Relaxed point defects in Cs2Mo2O7 (P-1)

Each is one defect in a periodic cell, named by the atoms that it adds and removes. Nearby atoms may have rearranged, and its site needn't be the most stable one. Unless it was free, the lattice is the bulk crystal's, which may come from another functional.

F in place of one O atom (Cs12FMo12O41, charge +1), loosely relaxed in r2SCAN:
66
Lattice="-7.8862 3.8013 7.2493 -8.1714 4.032 -7.2134 -8.1825 -8.3952 0.1142" pbc="T T T"
Mo -7.3 2.79 -5.762
Cs -15.038 -1.41 -5.069
Cs -11.152 1.021 -5.069
O -14.123 1.629 -4.795
O -16.291 -4.406 -4.697
O -9.996 -1.801 -4.692
O -11.428 4.073 -4.673
O -4.798 -0.255 -2.526
O -16.097 -0.213 -2.463
O -12.864 -0.4 -2.408
O -8.184 -0.072 -2.412
O -10.191 -6.142 -2.338
O -14.437 -2.746 -2.312
O -10.131 1.981 -2.322
O -14.321 5.511 -2.31
Cs -17.481 -3.374 -2.05
Cs -13.109 2.738 -2.066
Cs -13.219 -5.544 -1.907
Cs -9.374 -3.078 -1.785
Mo -5.418 -1.471 -1.457
Mo -13.542 -1.601 -1.375
Mo -16.925 0.913 -1.44
Mo -8.942 1.114 -1.402
Mo -21.524 -1.742 -1.337
O -7.851 -5.885 -0.833
O -4.108 -2.411 -0.808
O -15.832 2.095 -0.787
O -7.791 2.283 -0.833
O -12.016 5.747 -0.79
O -12.258 -2.499 -0.633
O -6.402 -0.75 0.009
O -17.759 -0.008 0.01
O -1.733 0.555 -0.041
O -22.512 -0.987 0.117
O -14.63 -0.898 0.081
O -9.795 0.263 0.072
F -19.796 1.461 0.784
O -12.127 1.917 0.874
O -16.302 5.373 0.946
O -12.212 -6.217 0.966
O -16.547 -2.897 0.995
O -8.399 -2.68 1.093
Mo -15.582 -1.581 1.518
Mo -10.818 0.971 1.522
Mo -2.68 1.264 1.459
Mo -7.181 -1.528 1.562
Mo -18.373 0.58 1.745
Cs -11.211 -3.29 2.227
Cs -6.831 2.734 2.159
Cs -14.828 2.757 2.201
Cs -11.12 4.792 2.182
O -16.617 -0.298 2.308
O -9.882 -5.999 2.449
O -9.846 2.072 2.445
O -13.989 5.783 2.453
O -11.447 -0.253 2.571
O -7.844 -0.298 2.582
O -14.479 -2.207 2.658
O -19.322 -0.423 2.733
O -12.766 -4.578 4.765
O -16.182 -4.446 4.857
O -9.962 -2.269 4.871
O -14.282 1.221 4.881
Cs -9.14 0.832 5.189
Cs -12.929 -1.518 5.278
Mo -16.915 -3.231 5.848

F in place of one O atom (Cs12FMo12O41, charge -1), loosely relaxed in r2SCAN:
66
Lattice="-7.8862 3.8013 7.2493 -8.1714 4.032 -7.2134 -8.1825 -8.3952 0.1142" pbc="T T T"
Mo -7.375 2.704 -5.72
Cs -15.144 -1.01 -5.145
Cs -11.366 0.993 -5.105
O -10.04 -1.765 -4.854
O -8.175 3.893 -4.748
O -17.987 -1.993 -4.607
O -11.323 4.025 -4.509
O -13.068 -0.387 -2.671
O -8.189 -0.116 -2.459
O -14.545 -2.784 -2.399
O -16.179 -0.266 -2.361
O -10.207 -6.222 -2.254
O -14.288 5.455 -2.291
Cs -9.363 -3.136 -2.157
Cs -13.015 2.664 -2.018
Cs -13.17 -5.572 -1.94
Cs -17.415 -3.695 -1.864
Mo -13.6 -1.606 -1.553
O -10.123 1.708 -1.593
Mo -5.284 -1.417 -1.484
Mo -16.968 0.942 -1.402
Mo -21.532 -1.793 -1.282
Mo -8.632 0.872 -1.097
O -12.23 -2.476 -0.937
O -7.841 -5.902 -0.82
O -3.987 -2.361 -0.761
O -15.824 2.119 -0.837
O -7.54 2.201 -0.737
O -12.01 5.713 -0.734
O -6.269 -0.521 -0.225
O -14.525 -0.924 -0.019
O -17.874 0.157 0.073
O -1.657 0.545 0.084
O -22.569 -1.087 0.158
O -9.663 0.055 0.452
O -8.724 -2.473 0.719
O -12.165 1.787 0.838
O -20.238 1.749 0.897
Mo -7.802 -1.013 1.027
O -16.395 5.312 0.976
O -12.115 -6.26 1.12
O -16.5 -2.875 1.052
Mo -15.334 -1.674 1.52
Mo -18.876 0.874 1.531
Mo -10.837 0.985 1.628
Mo -2.588 1.222 1.615
F -6.268 -2.148 1.751
Cs -11.192 -3.269 2.177
Cs -14.87 2.61 2.236
Cs -6.784 2.803 2.194
Cs -11.063 4.918 2.172
O -9.9 2.206 2.438
O -14.123 -2.486 2.461
O -16.078 -0.432 2.471
O -7.914 -0.063 2.48
O -14.06 5.677 2.467
O -19.428 -0.349 2.626
O -11.452 -0.134 2.803
O -12.491 3.541 4.64
O -12.778 -4.6 4.854
O -16.168 -4.496 4.94
O -9.971 -2.249 4.852
O -14.192 1.246 4.914
Cs -9.158 0.839 5.138
Cs -12.982 -1.458 5.216
Mo -16.902 -3.275 5.923

F in place of one O atom (Cs12FMo12O41, atomic moments summing to 0.9 μB), loosely relaxed in r2SCAN:
66
Lattice="-7.8862 3.8013 7.2493 -8.1714 4.032 -7.2134 -8.1825 -8.3952 0.1142" pbc="T T T"
Mo -7.317 2.761 -5.753
Cs -11.214 0.885 -5.08
Cs -14.97 -1.42 -5.015
O -14.169 1.653 -4.792
O -16.228 -4.412 -4.651
O -9.951 -1.764 -4.657
O -11.436 4.053 -4.677
O -4.781 -0.249 -2.538
O -12.916 -0.368 -2.373
O -16.17 -0.273 -2.419
O -8.099 -0.055 -2.411
O -10.082 1.973 -2.366
O -10.163 -6.199 -2.315
O -14.352 5.482 -2.348
O -14.437 -2.743 -2.236
Cs -13.092 2.722 -2.083
Cs -13.178 -5.506 -2.003
Cs -17.461 -3.315 -2.028
Cs -9.365 -3.102 -1.877
Mo -5.412 -1.469 -1.482
Mo -21.557 -1.78 -1.361
Mo -16.965 0.935 -1.444
Mo -8.884 1.137 -1.429
Mo -13.545 -1.579 -1.315
O -7.75 2.328 -0.869
O -7.831 -5.901 -0.801
O -4.1 -2.398 -0.82
O -15.827 2.114 -0.838
O -12.05 5.691 -0.837
O -12.216 -2.456 -0.619
O -6.397 -0.756 -0.011
O -17.833 0.108 -0.034
O -1.691 0.523 -0.012
O -22.53 -1.042 0.11
O -9.737 0.305 0.055
O -14.592 -0.893 0.152
O -12.201 -6.248 0.933
O -12.076 1.935 0.853
O -16.517 -2.937 1.019
F -19.963 1.671 0.974
O -16.378 5.402 0.962
O -8.418 -2.673 1.055
Mo -7.211 -1.515 1.532
Mo -10.755 1.014 1.511
Mo -2.678 1.241 1.457
Mo -15.588 -1.598 1.579
Mo -18.464 0.615 1.789
Cs -14.889 2.674 2.14
Cs -6.806 2.805 2.142
Cs -11.115 4.861 2.128
Cs -11.213 -3.275 2.24
O -16.648 -0.368 2.336
O -9.799 2.134 2.428
O -14.022 5.69 2.423
O -9.893 -6.017 2.453
O -7.89 -0.268 2.522
O -11.371 -0.213 2.563
O -14.478 -2.224 2.738
O -19.463 -0.499 2.662
O -12.793 -4.612 4.75
O -9.966 -2.228 4.809
O -16.119 -4.476 4.898
O -14.257 1.208 4.856
Cs -9.15 0.791 5.171
Cs -12.883 -1.555 5.391
Mo -16.875 -3.263 5.875

F in place of one O atom (Cs12FMo12O41, charge +1), loosely relaxed in HSE06:
66
Lattice="-7.8862 3.8013 7.2493 -8.1714 4.032 -7.2134 -8.1825 -8.3952 0.1142" pbc="T T T"
Mo -7.212 2.748 -5.76
Cs -11.116 1.051 -5.075
Cs -15.09 -1.407 -5.045
O -14.102 1.578 -4.777
O -16.158 -4.406 -4.747
O -10.036 -1.836 -4.66
O -11.527 4.097 -4.719
O -16.205 -0.187 -2.468
O -10.192 -6.097 -2.378
O -4.677 -0.276 -2.447
O -8.335 -0.081 -2.397
O -14.232 5.534 -2.351
O -14.36 -2.738 -2.317
O -12.81 -0.41 -2.33
O -10.159 2.042 -2.327
Cs -17.403 -3.382 -2.096
Cs -13.13 2.719 -2.062
Cs -13.234 -5.578 -1.88
Cs -9.287 -3.079 -1.789
Mo -16.988 0.966 -1.472
Mo -13.459 -1.645 -1.351
Mo -5.292 -1.527 -1.448
Mo -9.023 1.138 -1.406
Mo -21.4 -1.8 -1.348
O -7.819 2.24 -0.858
O -11.915 5.64 -0.866
O -7.897 -5.919 -0.831
O -4.006 -2.502 -0.843
O -15.862 2.098 -0.828
O -12.177 -2.56 -0.663
O -6.274 -0.846 0.015
O -17.855 0.094 -0.029
O -1.889 0.677 -0.047
O -22.355 -1.109 0.137
O -14.571 -0.983 0.085
O -9.907 0.352 0.068
F -19.876 1.502 0.864
O -12.216 1.972 0.928
O -16.57 -2.863 0.983
O -16.257 5.393 0.951
O -12.316 -6.106 1.06
O -8.358 -2.638 1.106
Mo -15.584 -1.585 1.504
Mo -10.917 1.01 1.528
Mo -2.803 1.329 1.477
Mo -7.103 -1.549 1.564
Mo -18.412 0.603 1.713
Cs -11.19 -3.259 2.22
O -16.602 -0.275 2.213
Cs -14.878 2.75 2.236
Cs -6.915 2.776 2.191
Cs -11.114 4.794 2.171
O -9.961 -6.018 2.487
O -11.532 -0.244 2.52
O -9.933 2.06 2.467
O -13.979 5.712 2.495
O -7.718 -0.292 2.55
O -14.542 -2.224 2.676
O -19.3 -0.448 2.676
O -12.65 -4.597 4.821
O -9.982 -2.191 4.835
O -8.125 3.924 4.817
O -14.182 1.239 4.858
Cs -9.067 0.84 5.167
Cs -12.963 -1.556 5.285
Mo -16.998 -3.206 5.855

F in place of one O atom (Cs12FMo12O41, atomic moments summing to 0.9 μB), loosely relaxed in HSE06:
66
Lattice="-7.8862 3.8013 7.2493 -8.1714 4.032 -7.2134 -8.1825 -8.3952 0.1142" pbc="T T T"
Mo -7.233 2.724 -5.757
Cs -11.16 0.907 -5.075
Cs -15.035 -1.416 -4.973
O -14.144 1.601 -4.776
O -16.107 -4.411 -4.712
O -9.951 -1.791 -4.659
O -11.542 4.084 -4.725
O -4.662 -0.272 -2.46
O -16.277 -0.245 -2.433
O -8.242 -0.063 -2.376
O -10.106 2.034 -2.37
O -14.267 5.499 -2.382
O -10.171 -6.145 -2.349
O -12.867 -0.374 -2.283
O -14.37 -2.73 -2.231
Cs -17.391 -3.32 -2.068
Cs -13.119 2.696 -2.072
Cs -13.188 -5.53 -1.978
Cs -9.287 -3.086 -1.897
Mo -5.284 -1.526 -1.471
Mo -17.02 0.981 -1.473
Mo -21.435 -1.844 -1.369
Mo -8.96 1.166 -1.424
Mo -13.47 -1.619 -1.281
O -3.996 -2.487 -0.852
O -15.852 2.115 -0.875
O -7.774 2.294 -0.887
O -11.953 5.583 -0.904
O -7.88 -5.931 -0.799
O -12.149 -2.51 -0.63
O -17.906 0.201 -0.072
O -6.274 -0.853 -0.007
O -1.851 0.64 -0.023
O -22.38 -1.161 0.122
O -9.85 0.399 0.055
O -14.546 -0.962 0.16
O -12.174 1.996 0.902
O -12.306 -6.133 1.019
O -16.548 -2.906 0.994
F -19.998 1.695 1.03
O -16.328 5.424 0.955
O -8.375 -2.63 1.064
Mo -7.129 -1.537 1.532
Mo -10.865 1.056 1.513
Mo -2.802 1.307 1.47
Mo -15.591 -1.607 1.565
Mo -18.498 0.63 1.763
Cs -11.111 4.865 2.128
Cs -11.177 -3.241 2.241
Cs -14.939 2.663 2.163
Cs -6.896 2.826 2.172
O -16.625 -0.37 2.279
O -9.894 2.123 2.448
O -9.974 -6.031 2.485
O -7.758 -0.263 2.486
O -11.465 -0.196 2.513
O -14.022 5.627 2.467
O -19.435 -0.529 2.607
O -14.533 -2.248 2.736
O -12.684 -4.64 4.803
O -9.984 -2.16 4.783
O -14.153 1.225 4.833
O -8.072 3.902 4.847
Cs -9.079 0.8 5.145
Cs -12.919 -1.601 5.384
Mo -16.963 -3.234 5.882

F in place of one O atom (Cs12FMo12O41, charge -1), loosely relaxed in HSE06:
66
Lattice="-7.8862 3.8013 7.2493 -8.1714 4.032 -7.2134 -8.1825 -8.3952 0.1142" pbc="T T T"
Mo -7.266 2.698 -5.749
Cs -11.206 0.794 -5.047
Cs -14.976 -1.437 -4.916
O -14.173 1.608 -4.789
O -16.113 -4.431 -4.69
O -11.541 4.071 -4.718
O -9.951 -1.774 -4.591
O -4.672 -0.258 -2.454
O -16.351 -0.272 -2.446
O -8.181 -0.06 -2.38
O -10.061 2.026 -2.387
O -14.285 5.475 -2.395
O -10.156 -6.16 -2.318
O -12.893 -0.351 -2.261
O -14.37 -2.735 -2.213
Cs -13.147 -5.469 -2.062
Cs -13.099 2.671 -2.093
Cs -17.367 -3.265 -2.015
Cs -9.284 -3.101 -1.959
Mo -5.296 -1.519 -1.477
Mo -17.039 1.01 -1.502
Mo -21.464 -1.868 -1.369
Mo -8.903 1.177 -1.442
Mo -13.464 -1.623 -1.254
O -15.834 2.136 -0.932
O -7.718 2.313 -0.921
O -11.98 5.559 -0.911
O -7.861 -5.94 -0.77
O -4.001 -2.457 -0.833
O -12.113 -2.503 -0.625
O -17.99 0.344 -0.12
O -6.312 -0.86 -0.023
O -1.815 0.617 -0.001
O -22.42 -1.194 0.12
O -9.775 0.423 0.054
O -14.508 -1.005 0.176
O -12.112 2.025 0.869
O -12.305 -6.176 0.995
O -16.383 5.422 0.965
O -16.528 -3.027 1.073
O -8.41 -2.632 1.06
F -20.074 1.83 1.18
Mo -7.163 -1.537 1.52
Mo -10.81 1.088 1.498
Mo -2.797 1.288 1.473
Mo -15.596 -1.673 1.606
Mo -18.475 0.635 1.801
O -16.724 -0.361 2.103
Cs -14.967 2.583 2.093
Cs -11.11 4.908 2.099
Cs -6.871 2.87 2.172
Cs -11.211 -3.213 2.255
O -9.855 2.156 2.449
O -9.993 -6.032 2.489
O -19.53 -0.567 2.488
O -7.783 -0.253 2.469
O -11.417 -0.159 2.495
O -14.062 5.575 2.456
O -14.476 -2.166 2.832
O -9.986 -2.105 4.728
O -12.711 -4.663 4.806
O -14.135 1.211 4.824
O -8.044 3.892 4.868
Cs -9.093 0.785 5.142
Cs -12.861 -1.642 5.509
Mo -16.936 -3.245 5.903
